Relaxed structures from a DFT study of these cases:
- the reaction RuO3(OH)* + H2 → (RuO3(OH)·H2)* (with its H-H bond parted) on AlN(0001), with NH2 on three in four of the top Al atoms and NH3 on the rest, carrying the product of N-H* + RuO4 → N-RuO3(OH)*
- the reaction RuO3(OH)* + H2 → RuHO2(OH)2* on AlN(0001), with NH2 on three in four of the top Al atoms and NH3 on the rest, carrying the product of N-H* + RuO4 → N-RuO3(OH)*

They can include metastable forms and reference structures, such as a clean host or a free molecule. Learned potentials proposed many of the starting structures, and made any amorphous part.

A slab (Al48H36N60O4Ru), relaxed in r2SCAN+rVV10 with the first 57 atoms held:
149
Lattice="10.7517 0 0 -5.3759 9.3113 0 0 0 30" pbc="T T F"
H 1.787 0.009 6
H -0.886 1.552 6
H 1.786 3.095 6
H 7.163 3.113 6
H 4.49 4.656 6
H 1.787 6.216 6
H 7.163 6.199 6
H -0.885 7.759 6
H 1.787 9.303 6
N 7.169 0.002 7.022
N 4.48 1.552 7.023
N 9.854 1.552 7.022
N 1.793 3.106 7.022
N 7.169 3.103 7.022
N -0.896 4.656 7.023
N 4.478 4.656 7.022
N -3.583 6.209 7.023
N 1.793 6.206 7.022
N -0.897 7.76 7.023
N 4.48 7.759 7.023
N -3.583 9.31 7.023
Al 3.621 0.063 7.587
Al 0.896 1.552 7.617
Al 6.199 1.552 7.587
Al 3.62 3.04 7.587
Al -1.755 3.167 7.587
Al 0.823 4.656 7.587
Al 6.272 4.656 7.617
Al -1.755 6.144 7.587
Al 3.62 6.271 7.587
Al 0.896 7.76 7.617
Al 6.199 7.759 7.587
Al 3.621 9.248 7.587
N 3.584 0 9.482
N 8.96 0 9.482
N 0.896 1.552 9.482
N 6.272 1.552 9.482
N -1.792 3.104 9.482
N 3.584 3.104 9.482
N 0.896 4.656 9.482
N 6.272 4.656 9.482
N -1.792 6.208 9.482
N 3.584 6.208 9.482
N -4.48 7.759 9.482
N 0.896 7.759 9.482
Al 1.792 0 10.07
Al 7.168 0 10.07
Al -0.896 1.552 10.07
Al 4.48 1.552 10.07
Al 1.792 3.104 10.07
Al 7.168 3.104 10.07
Al -0.896 4.656 10.07
Al 4.48 4.656 10.07
Al -3.584 6.208 10.07
Al 1.792 6.208 10.07
Al -0.896 7.759 10.07
Al 4.48 7.759 10.07
N 1.787 0.008 11.945
N 4.484 1.55 11.95
N 4.485 4.657 11.945
N 1.793 6.211 11.948
N 7.163 6.204 11.946
N -0.89 7.756 11.945
N -0.896 1.552 11.952
N 1.784 3.1 11.955
N 7.174 3.11 11.956
N -0.899 4.651 11.958
N 4.477 7.762 11.962
N 1.795 9.308 11.956
Al 3.585 3.107 12.545
Al -1.796 9.304 12.547
Al 8.962 0.01 12.582
Al 0.884 1.548 12.583
Al 6.281 1.556 12.559
Al -1.787 3.095 12.588
Al 0.895 4.665 12.56
Al 6.271 4.656 12.581
Al -1.797 6.209 12.558
Al 3.583 6.201 12.568
Al -4.474 7.761 12.556
Al 0.897 7.757 12.578
N 6.276 1.563 14.438
N 3.584 3.097 14.418
N 0.896 4.674 14.442
N -1.801 6.21 14.432
N -4.47 7.767 14.43
N -1.799 9.304 14.42
N 8.965 0.014 14.477
N 0.879 1.55 14.467
N -1.773 3.093 14.487
N 6.267 4.657 14.456
N 3.589 6.195 14.453
N 0.896 7.757 14.455
Al 4.479 1.543 14.953
Al 1.789 3.107 15
Al -0.892 4.669 15.005
Al 4.489 7.757 14.981
Al 1.792 0.003 15.066
Al 7.153 0.008 15.064
Al 7.169 3.115 15.09
Al 4.482 4.633 15.084
Al 1.803 6.221 15.089
Al 7.16 6.212 15.062
Al -0.901 7.759 15.057
Al -0.883 1.559 15.176
N 1.705 3.194 16.831
N 7.062 0.003 16.897
N 1.845 0.149 16.914
N 4.418 1.488 16.886
N 7.265 3.221 16.919
N 4.525 4.448 16.925
N -1.038 4.811 16.925
N 7.009 6.228 16.914
N 1.877 6.325 16.934
N -0.899 7.677 16.913
N 4.6 7.674 16.897
H 8.84 0.724 17.048
N 9.688 1.331 17.086
H 5.426 7.062 17.126
H 5.189 0.914 17.229
H 3.517 1.036 17.16
H 4.512 2.448 17.24
H 1.727 4.154 17.162
H -1.969 4.423 17.154
H -1.022 5.832 17.153
H 1.137 0.788 17.26
H 7.068 5.274 17.264
H 3.742 7.307 17.306
H -0.067 8.128 17.281
H 4.792 8.578 17.332
H 2.313 2.647 17.424
H 7.885 2.591 17.41
H 3.67 4.302 17.438
H -3.049 6.739 17.444
H -1.668 8.149 17.375
H 1.888 8.447 17.384
H 6.41 3.313 17.452
H -0.393 4.323 17.541
H 5.121 5.051 17.477
H 2.557 5.812 17.474
H 1.049 6.451 17.5
H -3.626 8.644 17.505
H 7.035 0.76 17.565
H 0.516 2.791 17.799
O 0.125 2.84 18.735
O 8.025 1.221 19.123
Ru 9.729 1.38 19.13
O 5.097 9.167 19.302
O -0.812 2.048 20.689

A slab (Al48H38N60O4Ru), relaxed in r2SCAN+rVV10 with the first 57 atoms held:
151
Lattice="10.7517 0 0 -5.3759 9.3113 0 0 0 30" pbc="T T F"
H 1.787 0.009 6
H -0.886 1.552 6
H 1.786 3.095 6
H 7.163 3.113 6
H 4.49 4.656 6
H 1.787 6.216 6
H 7.163 6.199 6
H -0.885 7.759 6
H 1.787 9.303 6
N 7.169 0.002 7.022
N 4.48 1.552 7.023
N 9.854 1.552 7.022
N 1.793 3.106 7.022
N 7.169 3.103 7.022
N -0.896 4.656 7.023
N 4.478 4.656 7.022
N -3.583 6.209 7.023
N 1.793 6.206 7.022
N -0.897 7.76 7.023
N 4.48 7.759 7.023
N -3.583 9.31 7.023
Al 3.621 0.063 7.587
Al 0.896 1.552 7.617
Al 6.199 1.552 7.587
Al 3.62 3.04 7.587
Al -1.755 3.167 7.587
Al 0.823 4.656 7.587
Al 6.272 4.656 7.617
Al -1.755 6.144 7.587
Al 3.62 6.271 7.587
Al 0.896 7.76 7.617
Al 6.199 7.759 7.587
Al 3.621 9.248 7.587
N 3.584 0 9.482
N 8.96 0 9.482
N 0.896 1.552 9.482
N 6.272 1.552 9.482
N -1.792 3.104 9.482
N 3.584 3.104 9.482
N 0.896 4.656 9.482
N 6.272 4.656 9.482
N -1.792 6.208 9.482
N 3.584 6.208 9.482
N -4.48 7.759 9.482
N 0.896 7.759 9.482
Al 1.792 0 10.07
Al 7.168 0 10.07
Al -0.896 1.552 10.07
Al 4.48 1.552 10.07
Al 1.792 3.104 10.07
Al 7.168 3.104 10.07
Al -0.896 4.656 10.07
Al 4.48 4.656 10.07
Al -3.584 6.208 10.07
Al 1.792 6.208 10.07
Al -0.896 7.759 10.07
Al 4.48 7.759 10.07
N 1.791 0.006 11.944
N 7.163 6.203 11.946
N -0.889 7.757 11.947
N -0.893 1.549 11.952
N 4.481 1.554 11.958
N 1.788 3.104 11.95
N 7.167 3.108 11.951
N -0.894 4.656 11.957
N 4.483 4.652 11.952
N 1.793 6.213 11.953
N 4.478 7.758 11.956
N 1.786 9.309 11.951
Al 8.952 0.001 12.562
Al 0.898 1.554 12.575
Al 6.278 1.555 12.568
Al 3.577 3.107 12.567
Al 8.959 3.1 12.563
Al 0.902 4.661 12.569
Al 6.27 4.654 12.584
Al -1.798 6.212 12.555
Al 3.585 6.199 12.569
Al -4.474 7.762 12.553
Al 0.898 7.759 12.586
Al -1.792 9.304 12.553
N -1.785 3.099 14.446
N -1.804 6.212 14.431
N -4.472 7.768 14.428
N -1.79 9.3 14.427
N 3.571 9.306 14.444
N 0.899 1.554 14.451
N 6.276 1.563 14.453
N 3.565 3.099 14.453
N 0.9 4.672 14.455
N 6.269 4.654 14.462
N 3.596 6.195 14.455
N 0.898 7.76 14.466
Al 4.476 1.544 14.973
Al -0.9 4.664 14.978
Al 4.488 7.76 14.975
Al 1.8 0.004 15.059
Al 7.157 0.007 15.096
Al 9.859 1.537 15.053
Al 1.769 3.109 15.082
Al 7.179 3.112 15.093
Al 4.485 4.634 15.088
Al 1.808 6.223 15.092
Al 7.158 6.213 15.065
Al -0.898 7.752 15.065
N 7.033 0.043 16.94
N 1.865 0.102 16.918
N 9.892 1.416 16.897
N 4.428 1.464 16.905
N 1.602 3.149 16.928
N 7.272 3.225 16.934
N 4.513 4.443 16.929
N -0.97 4.765 16.908
N 7.023 6.235 16.923
N 1.934 6.345 16.933
N -0.861 7.644 16.925
N 4.576 7.747 16.907
H 5.218 0.886 17.217
H 3.528 1.019 17.182
H -1.874 4.373 17.207
H -0.915 5.774 17.17
H 5.412 7.18 17.173
H 1.035 0.586 17.251
H 4.518 2.412 17.28
H -0.216 4.233 17.342
H 7.039 5.271 17.252
H 3.708 7.351 17.279
H -0.031 8.133 17.255
H 4.692 8.704 17.251
H 9.064 1.142 17.403
H -0.334 2.131 17.387
H 6.396 3.353 17.427
H 1.727 4.023 17.419
H 3.651 4.165 17.378
H 2.586 5.741 17.413
H -2.962 6.674 17.418
H -1.624 8.107 17.404
H -3.538 8.53 17.412
H 7.179 0.874 17.493
H 1.899 2.389 17.524
H 7.881 2.64 17.483
H 5.002 5.097 17.524
H 1.115 6.469 17.512
H 1.958 8.537 17.455
O -0.062 3.16 19.566
O 0.117 0.416 19.667
O 8.387 1.631 19.685
H 2.704 7.959 19.848
H 3.393 7.694 19.936
Ru -0.758 1.755 20.21
O -0.715 1.831 21.893

A slab (Al48H38N60O4Ru), relaxed in r2SCAN+rVV10 with the first 57 atoms held:
151
Lattice="10.7517 0 0 -5.3759 9.3113 0 0 0 30" pbc="T T F"
H 1.787 0.009 6
H -0.886 1.552 6
H 1.786 3.095 6
H 7.163 3.113 6
H 4.49 4.656 6
H 1.787 6.216 6
H 7.163 6.199 6
H -0.885 7.759 6
H 1.787 9.303 6
N 7.169 0.002 7.022
N 4.48 1.552 7.023
N 9.854 1.552 7.022
N 1.793 3.106 7.022
N 7.169 3.103 7.022
N -0.896 4.656 7.023
N 4.478 4.656 7.022
N -3.583 6.209 7.023
N 1.793 6.206 7.022
N -0.897 7.76 7.023
N 4.48 7.759 7.023
N -3.583 9.31 7.023
Al 3.621 0.063 7.587
Al 0.896 1.552 7.617
Al 6.199 1.552 7.587
Al 3.62 3.04 7.587
Al -1.755 3.167 7.587
Al 0.823 4.656 7.587
Al 6.272 4.656 7.617
Al -1.755 6.144 7.587
Al 3.62 6.271 7.587
Al 0.896 7.76 7.617
Al 6.199 7.759 7.587
Al 3.621 9.248 7.587
N 3.584 0 9.482
N 8.96 0 9.482
N 0.896 1.552 9.482
N 6.272 1.552 9.482
N -1.792 3.104 9.482
N 3.584 3.104 9.482
N 0.896 4.656 9.482
N 6.272 4.656 9.482
N -1.792 6.208 9.482
N 3.584 6.208 9.482
N -4.48 7.759 9.482
N 0.896 7.759 9.482
Al 1.792 0 10.07
Al 7.168 0 10.07
Al -0.896 1.552 10.07
Al 4.48 1.552 10.07
Al 1.792 3.104 10.07
Al 7.168 3.104 10.07
Al -0.896 4.656 10.07
Al 4.48 4.656 10.07
Al -3.584 6.208 10.07
Al 1.792 6.208 10.07
Al -0.896 7.759 10.07
Al 4.48 7.759 10.07
N 1.79 0.004 11.946
N 1.789 3.101 11.947
N 4.486 4.655 11.948
N 1.791 6.213 11.949
N 7.165 6.202 11.948
N -0.889 7.76 11.948
N -0.894 1.551 11.954
N 4.482 1.553 11.957
N 7.167 3.106 11.954
N -0.896 4.655 11.956
N 4.478 7.759 11.956
N 1.789 9.31 11.953
Al 8.954 0.001 12.567
Al 0.897 1.553 12.576
Al 6.277 1.554 12.573
Al 3.58 3.109 12.559
Al 8.958 3.101 12.568
Al 0.902 4.658 12.56
Al 6.272 4.654 12.585
Al -1.794 6.213 12.558
Al 3.583 6.201 12.561
Al -4.475 7.759 12.556
Al 0.898 7.761 12.585
Al -1.794 9.307 12.556
N 3.574 3.108 14.438
N 0.903 4.661 14.439
N -1.793 6.215 14.434
N 3.585 6.198 14.44
N -4.475 7.758 14.432
N -1.797 9.307 14.433
N 0.896 1.553 14.454
N 6.273 1.559 14.462
N -1.787 3.103 14.456
N 6.273 4.652 14.465
N 0.9 7.763 14.467
N 3.577 9.306 14.454
Al 4.468 1.551 14.979
Al -0.892 4.668 14.981
Al 4.486 7.751 14.982
Al 7.159 0.004 15.098
Al 9.861 1.541 15.061
Al 1.783 3.104 15.068
Al 7.176 3.111 15.097
Al 4.483 4.647 15.075
Al -3.583 6.21 15.072
Al 1.797 6.213 15.075
Al -0.898 7.761 15.073
Al -3.584 9.309 15.067
N 7.048 0.037 16.943
N 1.8 0.051 16.926
N 9.888 1.427 16.907
N 4.374 1.564 16.917
N 1.684 3.122 16.928
N 7.256 3.208 16.943
N 4.499 4.54 16.935
N -0.852 4.747 16.92
N 7.099 6.208 16.93
N 1.87 6.276 16.935
N -0.87 7.712 16.932
N 4.512 7.655 16.918
H 0.921 0.471 17.228
H 3.49 1.103 17.199
H 4.393 2.55 17.229
H 7.185 5.239 17.239
H -0.816 5.749 17.195
H 5.356 7.117 17.196
H 3.649 7.171 17.223
H -0.07 8.265 17.242
H 5.162 1.044 17.307
H 1.627 2.199 17.344
H -0.017 4.246 17.258
H -1.703 4.328 17.301
H 5.316 4.988 17.337
H 1.086 6.778 17.337
H 4.567 8.58 17.341
H 7.14 0.906 17.448
H 9.042 1.101 17.353
H 2.471 3.548 17.405
H 3.726 5.023 17.38
H 1.822 5.369 17.385
H -2.894 6.68 17.406
H -1.659 8.148 17.394
H -3.572 8.467 17.4
H -0.441 2.164 17.457
H 7.92 2.649 17.455
H 6.414 3.286 17.498
H 2.006 8.596 17.53
O 5.271 9.308 19.632
O 8.365 1.555 19.665
O 0.104 2.746 19.707
H 2.507 7.535 19.729
H 2.147 8.136 19.981
Ru -0.797 1.414 20.235
O 9.952 1.377 21.919

A slab (Al48H36N60O4Ru), relaxed in r2SCAN+rVV10 with the first 57 atoms held:
149
Lattice="10.7517 0 0 -5.3759 9.3113 0 0 0 30" pbc="T T F"
H 1.787 0.009 6
H -0.886 1.552 6
H 1.786 3.095 6
H 7.163 3.113 6
H 4.49 4.656 6
H 1.787 6.216 6
H 7.163 6.199 6
H -0.885 7.759 6
H 1.787 9.303 6
N 7.169 0.002 7.022
N 4.48 1.552 7.023
N 9.854 1.552 7.022
N 1.793 3.106 7.022
N 7.169 3.103 7.022
N -0.896 4.656 7.023
N 4.478 4.656 7.022
N -3.583 6.209 7.023
N 1.793 6.206 7.022
N -0.897 7.76 7.023
N 4.48 7.759 7.023
N -3.583 9.31 7.023
Al 3.621 0.063 7.587
Al 0.896 1.552 7.617
Al 6.199 1.552 7.587
Al 3.62 3.04 7.587
Al -1.755 3.167 7.587
Al 0.823 4.656 7.587
Al 6.272 4.656 7.617
Al -1.755 6.144 7.587
Al 3.62 6.271 7.587
Al 0.896 7.76 7.617
Al 6.199 7.759 7.587
Al 3.621 9.248 7.587
N 3.584 0 9.482
N 8.96 0 9.482
N 0.896 1.552 9.482
N 6.272 1.552 9.482
N -1.792 3.104 9.482
N 3.584 3.104 9.482
N 0.896 4.656 9.482
N 6.272 4.656 9.482
N -1.792 6.208 9.482
N 3.584 6.208 9.482
N -4.48 7.759 9.482
N 0.896 7.759 9.482
Al 1.792 0 10.07
Al 7.168 0 10.07
Al -0.896 1.552 10.07
Al 4.48 1.552 10.07
Al 1.792 3.104 10.07
Al 7.168 3.104 10.07
Al -0.896 4.656 10.07
Al 4.48 4.656 10.07
Al -3.584 6.208 10.07
Al 1.792 6.208 10.07
Al -0.896 7.759 10.07
Al 4.48 7.759 10.07
N 1.791 0.006 11.944
N 7.163 6.203 11.946
N -0.889 7.757 11.947
N -0.893 1.549 11.952
N 4.481 1.554 11.958
N 1.788 3.105 11.95
N 7.168 3.108 11.951
N -0.894 4.656 11.957
N 4.483 4.652 11.952
N 1.793 6.213 11.953
N 4.478 7.758 11.957
N 1.787 9.309 11.951
Al 8.952 0.001 12.562
Al 0.898 1.554 12.575
Al 6.278 1.555 12.569
Al 3.577 3.107 12.567
Al 8.959 3.1 12.563
Al 0.902 4.662 12.568
Al 6.27 4.654 12.584
Al -1.798 6.212 12.556
Al 3.585 6.199 12.569
Al -4.474 7.762 12.553
Al 0.898 7.76 12.586
Al -1.792 9.304 12.553
N -1.784 3.099 14.446
N -1.804 6.211 14.431
N -4.472 7.768 14.428
N -1.79 9.299 14.428
N 3.571 9.306 14.445
N 0.9 1.554 14.451
N 6.276 1.562 14.454
N 3.566 3.099 14.452
N 0.9 4.673 14.455
N 6.27 4.654 14.463
N 3.596 6.194 14.454
N 0.899 7.76 14.467
Al 4.475 1.544 14.972
Al -0.9 4.664 14.978
Al 4.488 7.76 14.974
Al 1.799 0.004 15.06
Al 7.158 0.007 15.097
Al 9.86 1.538 15.053
Al 1.769 3.109 15.08
Al 7.179 3.112 15.093
Al 4.485 4.633 15.088
Al 1.808 6.223 15.091
Al 7.158 6.213 15.066
Al -0.898 7.751 15.066
N 7.036 0.045 16.942
N 1.86 0.105 16.92
N 9.884 1.412 16.897
N 4.421 1.464 16.904
N 1.601 3.152 16.924
N 7.269 3.225 16.934
N 4.51 4.441 16.928
N -0.969 4.756 16.911
N 7.022 6.233 16.923
N 1.934 6.347 16.933
N -0.861 7.642 16.925
N 4.57 7.739 16.904
H 1.023 0.586 17.243
H 5.206 0.882 17.22
H 3.518 1.023 17.179
H -1.873 4.362 17.208
H -0.913 5.764 17.177
H 5.406 7.171 17.172
H 4.515 2.412 17.28
H -0.21 4.22 17.331
H 7.041 5.27 17.254
H 3.702 7.338 17.27
H -0.032 8.133 17.256
H 4.684 8.692 17.257
H 9.043 1.127 17.377
H -0.367 2.131 17.404
H 6.392 3.362 17.423
H 1.725 4.023 17.42
H 3.649 4.158 17.375
H 2.577 5.731 17.41
H -2.972 6.68 17.424
H -1.626 8.1 17.406
H -3.548 8.532 17.412
H 7.154 0.88 17.496
H 1.879 2.388 17.524
H 7.873 2.64 17.488
H 4.995 5.096 17.527
H 1.111 6.473 17.507
H 1.952 8.543 17.469
O 10.66 0.12 19.621
O 0.129 2.868 19.639
O 8.381 1.68 19.666
Ru -0.77 1.55 20.209
O -0.749 1.551 21.895

A slab (Al48H36N60O4Ru), relaxed in r2SCAN+rVV10 with the first 57 atoms held:
149
Lattice="10.7517 0 0 -5.3759 9.3113 0 0 0 30" pbc="T T F"
H 1.787 0.009 6
H -0.886 1.552 6
H 1.786 3.095 6
H 7.163 3.113 6
H 4.49 4.656 6
H 1.787 6.216 6
H 7.163 6.199 6
H -0.885 7.759 6
H 1.787 9.303 6
N 7.169 0.002 7.022
N 4.48 1.552 7.023
N 9.854 1.552 7.022
N 1.793 3.106 7.022
N 7.169 3.103 7.022
N -0.896 4.656 7.023
N 4.478 4.656 7.022
N -3.583 6.209 7.023
N 1.793 6.206 7.022
N -0.897 7.76 7.023
N 4.48 7.759 7.023
N -3.583 9.31 7.023
Al 3.621 0.063 7.587
Al 0.896 1.552 7.617
Al 6.199 1.552 7.587
Al 3.62 3.04 7.587
Al -1.755 3.167 7.587
Al 0.823 4.656 7.587
Al 6.272 4.656 7.617
Al -1.755 6.144 7.587
Al 3.62 6.271 7.587
Al 0.896 7.76 7.617
Al 6.199 7.759 7.587
Al 3.621 9.248 7.587
N 3.584 0 9.482
N 8.96 0 9.482
N 0.896 1.552 9.482
N 6.272 1.552 9.482
N -1.792 3.104 9.482
N 3.584 3.104 9.482
N 0.896 4.656 9.482
N 6.272 4.656 9.482
N -1.792 6.208 9.482
N 3.584 6.208 9.482
N -4.48 7.759 9.482
N 0.896 7.759 9.482
Al 1.792 0 10.07
Al 7.168 0 10.07
Al -0.896 1.552 10.07
Al 4.48 1.552 10.07
Al 1.792 3.104 10.07
Al 7.168 3.104 10.07
Al -0.896 4.656 10.07
Al 4.48 4.656 10.07
Al -3.584 6.208 10.07
Al 1.792 6.208 10.07
Al -0.896 7.759 10.07
Al 4.48 7.759 10.07
N -0.89 1.55 11.946
N 7.166 3.111 11.945
N 1.786 9.306 11.945
N 1.794 0.004 11.95
N 4.478 1.551 11.958
N 1.789 3.103 11.951
N -0.895 4.658 11.958
N 4.484 4.653 11.952
N 1.793 6.212 11.952
N 7.163 6.207 11.951
N -0.892 7.755 11.952
N 4.482 7.757 11.957
Al 8.953 0.002 12.549
Al 0.9 1.552 12.578
Al 6.278 1.555 12.554
Al 3.579 3.107 12.567
Al 8.958 3.099 12.551
Al 0.902 4.66 12.567
Al 6.271 4.658 12.583
Al -1.8 6.211 12.568
Al 3.584 6.201 12.568
Al -4.473 7.765 12.567
Al 0.895 7.758 12.584
Al -1.79 9.303 12.567
N 8.947 0.002 14.423
N 6.282 1.561 14.429
N 8.96 3.093 14.425
N 0.9 1.552 14.455
N 3.573 3.1 14.453
N 0.899 4.666 14.453
N 6.272 4.658 14.462
N -1.812 6.203 14.453
N 3.592 6.2 14.453
N -4.475 7.779 14.451
N 0.895 7.758 14.463
N -1.778 9.297 14.452
Al 4.49 1.55 14.974
Al 9.855 1.54 15.04
Al -0.902 4.648 14.971
Al 4.476 7.769 14.972
Al 1.809 0.018 15.085
Al 7.16 0.005 15.066
Al 1.779 3.109 15.086
Al 7.176 3.108 15.065
Al 4.483 4.643 15.09
Al 1.802 6.216 15.092
Al 7.143 6.216 15.088
Al -0.891 7.737 15.088
N 7.033 0.021 16.922
N 1.945 0.157 16.924
N 4.587 1.541 16.905
N 9.888 1.465 16.902
N 1.656 3.15 16.934
N 7.243 3.21 16.927
N 4.506 4.489 16.932
N -0.965 4.595 16.903
N 1.914 6.314 16.935
N 6.951 6.279 16.927
N -0.848 7.55 16.93
N 4.421 7.858 16.902
H 5.421 0.972 17.173
H -0.031 1.974 17.199
H 4.706 2.51 17.222
H 6.405 3.697 17.243
H -1.872 4.165 17.181
H 3.523 7.458 17.207
H 4.477 8.854 17.188
H 3.718 1.152 17.279
H 9.116 1.976 17.316
H -0.198 4.018 17.259
H -0.871 5.553 17.256
H 5.195 7.313 17.288
H 1.693 8.371 17.256
H 7.772 0.488 17.434
H 7.221 2.336 17.439
H 3.676 4.176 17.414
H 2.562 5.724 17.434
H -3.615 7.154 17.397
H -1.706 7.306 17.404
H -2.771 8.863 17.392
H 1.134 0.262 17.519
H 1.974 2.355 17.474
H 1.752 4.003 17.463
H 4.992 5.189 17.477
H 7.249 5.517 17.522
H 1.061 6.432 17.466
H -0.326 8.197 17.506
O -0.105 2.898 19.531
O 0.067 0.128 19.59
O 8.336 1.369 19.685
Ru -0.791 1.477 20.14
O -0.701 1.528 21.821

A slab (Al48H38N60O4Ru), relaxed in r2SCAN+rVV10 with the first 57 atoms held:
151
Lattice="10.7517 0 0 -5.3759 9.3113 0 0 0 30" pbc="T T F"
H 1.787 0.009 6
H -0.886 1.552 6
H 1.786 3.095 6
H 7.163 3.113 6
H 4.49 4.656 6
H 1.787 6.216 6
H 7.163 6.199 6
H -0.885 7.759 6
H 1.787 9.303 6
N 7.169 0.002 7.022
N 4.48 1.552 7.023
N 9.854 1.552 7.022
N 1.793 3.106 7.022
N 7.169 3.103 7.022
N -0.896 4.656 7.023
N 4.478 4.656 7.022
N -3.583 6.209 7.023
N 1.793 6.206 7.022
N -0.897 7.76 7.023
N 4.48 7.759 7.023
N -3.583 9.31 7.023
Al 3.621 0.063 7.587
Al 0.896 1.552 7.617
Al 6.199 1.552 7.587
Al 3.62 3.04 7.587
Al -1.755 3.167 7.587
Al 0.823 4.656 7.587
Al 6.272 4.656 7.617
Al -1.755 6.144 7.587
Al 3.62 6.271 7.587
Al 0.896 7.76 7.617
Al 6.199 7.759 7.587
Al 3.621 9.248 7.587
N 3.584 0 9.482
N 8.96 0 9.482
N 0.896 1.552 9.482
N 6.272 1.552 9.482
N -1.792 3.104 9.482
N 3.584 3.104 9.482
N 0.896 4.656 9.482
N 6.272 4.656 9.482
N -1.792 6.208 9.482
N 3.584 6.208 9.482
N -4.48 7.759 9.482
N 0.896 7.759 9.482
Al 1.792 0 10.07
Al 7.168 0 10.07
Al -0.896 1.552 10.07
Al 4.48 1.552 10.07
Al 1.792 3.104 10.07
Al 7.168 3.104 10.07
Al -0.896 4.656 10.07
Al 4.48 4.656 10.07
Al -3.584 6.208 10.07
Al 1.792 6.208 10.07
Al -0.896 7.759 10.07
Al 4.48 7.759 10.07
N 1.794 0.006 11.95
N -0.892 1.551 11.948
N 7.171 3.111 11.95
N 4.485 4.653 11.949
N 1.792 6.211 11.949
N 7.162 6.207 11.95
N -0.893 7.755 11.95
N 1.788 9.307 11.948
N 4.48 1.552 11.954
N 1.787 3.101 11.952
N -0.898 4.656 11.961
N 4.479 7.76 11.958
Al 8.954 0.005 12.556
Al 0.895 1.551 12.579
Al 6.279 1.557 12.555
Al 3.581 3.107 12.561
Al 8.961 3.096 12.566
Al 0.9 4.66 12.563
Al 6.273 4.658 12.584
Al -1.802 6.211 12.569
Al 3.583 6.199 12.563
Al -4.473 7.765 12.564
Al 0.894 7.756 12.581
Al -1.789 9.304 12.563
N 8.95 0.007 14.44
N 6.282 1.565 14.428
N 3.576 3.101 14.441
N 0.899 4.666 14.444
N 3.59 6.199 14.444
N -4.477 7.78 14.445
N -1.778 9.302 14.445
N 0.888 1.55 14.46
N -1.78 3.083 14.456
N 6.274 4.659 14.462
N -1.813 6.204 14.452
N 0.893 7.753 14.457
Al 4.489 1.554 14.976
Al -0.894 4.656 14.98
Al 4.477 7.763 14.962
Al 1.81 0.018 15.076
Al 7.149 0.005 15.064
Al 9.858 1.524 15.07
Al 1.786 3.111 15.067
Al 7.172 3.109 15.074
Al 4.483 4.644 15.086
Al 1.801 6.214 15.086
Al 7.141 6.219 15.092
Al -0.894 7.743 15.084
N 6.982 0.001 16.894
N 1.956 0.166 16.902
N 4.578 1.559 16.903
N 1.649 3.136 16.899
N 7.247 3.259 16.924
N 4.488 4.49 16.925
N -0.968 4.713 16.914
N 1.907 6.309 16.929
N 6.931 6.313 16.924
N -0.862 7.574 16.928
N 4.382 7.809 16.884
N -0.869 1.665 17.016
H -0.003 2.242 17.048
H 9.128 2.346 17.109
H 5.392 0.962 17.167
H 4.725 2.525 17.22
H 6.401 3.744 17.221
H -1.892 4.334 17.199
H -0.873 5.708 17.18
H 3.478 7.382 17.152
H 3.701 1.197 17.283
H 5.154 7.259 17.273
H 1.72 8.373 17.266
H 4.419 8.748 17.273
H -2.714 8.893 17.328
H 1.944 2.334 17.441
H -0.237 4.176 17.375
H 3.651 4.162 17.386
H 2.517 5.682 17.431
H -3.662 7.202 17.379
H -1.722 7.378 17.421
H 7.553 0.587 17.491
H 7.29 2.453 17.535
H 1.692 3.971 17.459
H 4.953 5.187 17.491
H 7.212 5.567 17.545
H 1.059 6.464 17.458
H -0.3 8.214 17.474
H 1.182 0.199 17.551
O 8.218 1.254 19.196
Ru 9.903 1.423 19.314
O 0.119 2.808 19.275
O 5.483 9.101 19.277
H 5.593 8.867 20.214
O 10 1.126 21.211
H 9.528 1.807 21.705
